Relaxed structures: Fm-3m Ca(111) on R-3m KLaTe2(0001)

8 cells of Ca(111) on 6 of KLaTe2(0001), with [10-1] along [1-100]; the film is strained by +3.4% and +3.4% in the plane and −1.0% along its normal. The learned potential PET-MAD placed the film on the substrate, for up to three pairs of terminations. DFT then relaxed up to 6 Å on each side of the interface, with the rest of the substrate held and the rest of the film rigid, and the same atoms of each slab alone.

The interface (Ca32K18La18Te36), relaxed in r2SCAN+rVV10:
104
Lattice="-7.0376 -4.0632 0 7.0376 -12.1895 0 0 0 50.4" pbc="T T F"
K 2.317 -12.209 6.962
K -0.028 -8.145 6.962
K -2.374 -4.082 6.962
Te 2.359 -9.475 8.849
Te 0.013 -5.412 8.849
Te -2.333 -1.349 8.849
Te -0.016 -13.557 8.886
Te -2.362 -9.494 8.886
Te -4.708 -5.43 8.886
La 4.71 -10.828 10.632
La 2.365 -6.765 10.632
La 0.019 -2.702 10.632
La -0.023 -10.85 10.654
La -2.369 -6.787 10.654
La -4.714 -2.724 10.654
Te 2.346 -12.19 12.412
Te 0 -8.126 12.412
Te 4.692 -8.126 12.412
Te -2.346 -4.063 12.412
Te 2.346 -4.063 12.412
Te 0 0 12.412
K 0 -13.544 14.675
K -2.346 -9.481 14.675
K 2.346 -9.481 14.675
K -4.692 -5.418 14.675
K 0 -5.418 14.675
K -2.346 -1.354 14.675
Te 0 -10.835 16.939
Te 4.692 -10.835 16.939
Te -2.346 -6.772 16.939
Te 2.346 -6.772 16.939
Te -4.692 -2.709 16.939
Te 0 -2.709 16.939
La 2.346 -12.19 18.719
La 0 -8.126 18.719
La 4.692 -8.126 18.719
La -2.346 -4.063 18.719
La 2.346 -4.063 18.719
La 0 0 18.719
Te 0 -13.544 20.498
Te -2.346 -9.481 20.498
Te 2.346 -9.481 20.498
Te -4.692 -5.418 20.498
Te 0 -5.418 20.498
Te -2.346 -1.354 20.498
K 0 -10.835 22.762
K 4.692 -10.835 22.762
K -2.346 -6.772 22.762
K 2.346 -6.772 22.762
K -4.692 -2.709 22.762
K 0 -2.709 22.762
Te 2.346 -12.19 25.026
Te 0 -8.126 25.026
Te 4.692 -8.126 25.026
Te -2.346 -4.063 25.026
Te 2.346 -4.063 25.026
Te 0 0 25.026
La -0.019 -13.553 26.798
La -2.364 -9.492 26.8
La 2.366 -9.469 26.815
La -4.71 -5.429 26.795
La 0.019 -5.406 26.814
La -2.326 -1.342 26.813
Te -0.027 -10.851 28.584
Te 4.725 -10.816 28.605
Te -2.38 -6.788 28.587
Te 2.377 -6.753 28.607
Te -4.725 -2.731 28.588
Te 0.032 -2.688 28.606
K 2.356 -12.202 30.456
K 0.005 -8.111 30.46
K -2.34 -4.052 30.455
Ca -1.194 -13.425 33.905
Ca -4.696 -7.316 33.861
Ca 2.34 -7.323 34.032
Ca -4.716 -3.221 34.037
Ca -1.218 -1.235 33.967
Ca -1.192 -9.383 34.182
Ca -1.17 -5.327 34.183
Ca 2.307 -11.331 34.274
Ca 1.128 -13.432 37.131
Ca -2.353 -11.444 37.108
Ca 4.72 -11.394 37.119
Ca -2.397 -7.328 37.14
Ca -5.873 -5.32 37.056
Ca 1.199 -5.277 37.105
Ca -2.374 -3.231 37.125
Ca 1.145 -9.305 37.189
Ca -0.015 -15.448 40.245
Ca 3.504 -13.416 40.245
Ca -0.015 -11.385 40.245
Ca -3.534 -9.353 40.245
Ca 3.504 -9.353 40.245
Ca -0.015 -7.321 40.245
Ca -3.534 -5.29 40.245
Ca -0.015 -3.258 40.245
Ca -1.191 -13.413 43.345
Ca 2.328 -11.382 43.345
Ca -1.191 -9.35 43.345
Ca -4.71 -7.319 43.345
Ca 2.328 -7.319 43.345
Ca -1.191 -5.287 43.345
Ca -4.71 -3.255 43.345
Ca -1.191 -1.224 43.345

The strained slab of Fm-3m Ca(111) alone (Ca32), relaxed in r2SCAN+rVV10:
32
Lattice="-7.0376 -4.0632 0 7.0376 -12.1895 0 0 0 22.4" pbc="T T F"
Ca -1.175 -13.419 6.534
Ca 2.344 -11.386 6.535
Ca -1.177 -9.356 6.533
Ca -4.694 -7.324 6.535
Ca 2.343 -7.323 6.53
Ca -1.175 -5.294 6.533
Ca -4.695 -3.261 6.532
Ca -1.176 -1.23 6.534
Ca 1.166 -13.419 9.613
Ca -2.353 -11.389 9.613
Ca 4.685 -11.388 9.612
Ca 1.166 -9.355 9.612
Ca -2.353 -7.324 9.613
Ca -5.872 -5.292 9.614
Ca 1.168 -5.294 9.612
Ca -2.352 -3.263 9.612
Ca -0.007 -15.453 12.77
Ca 3.512 -13.421 12.77
Ca -0.007 -11.39 12.77
Ca -3.526 -9.358 12.77
Ca 3.512 -9.358 12.77
Ca -0.007 -7.327 12.77
Ca -3.525 -5.295 12.77
Ca -0.007 -3.264 12.77
Ca -1.183 -13.419 15.87
Ca 2.336 -11.387 15.87
Ca -1.183 -9.355 15.87
Ca -4.702 -7.324 15.87
Ca 2.336 -7.324 15.87
Ca -1.183 -5.292 15.87
Ca -4.702 -3.261 15.87
Ca -1.183 -1.229 15.87
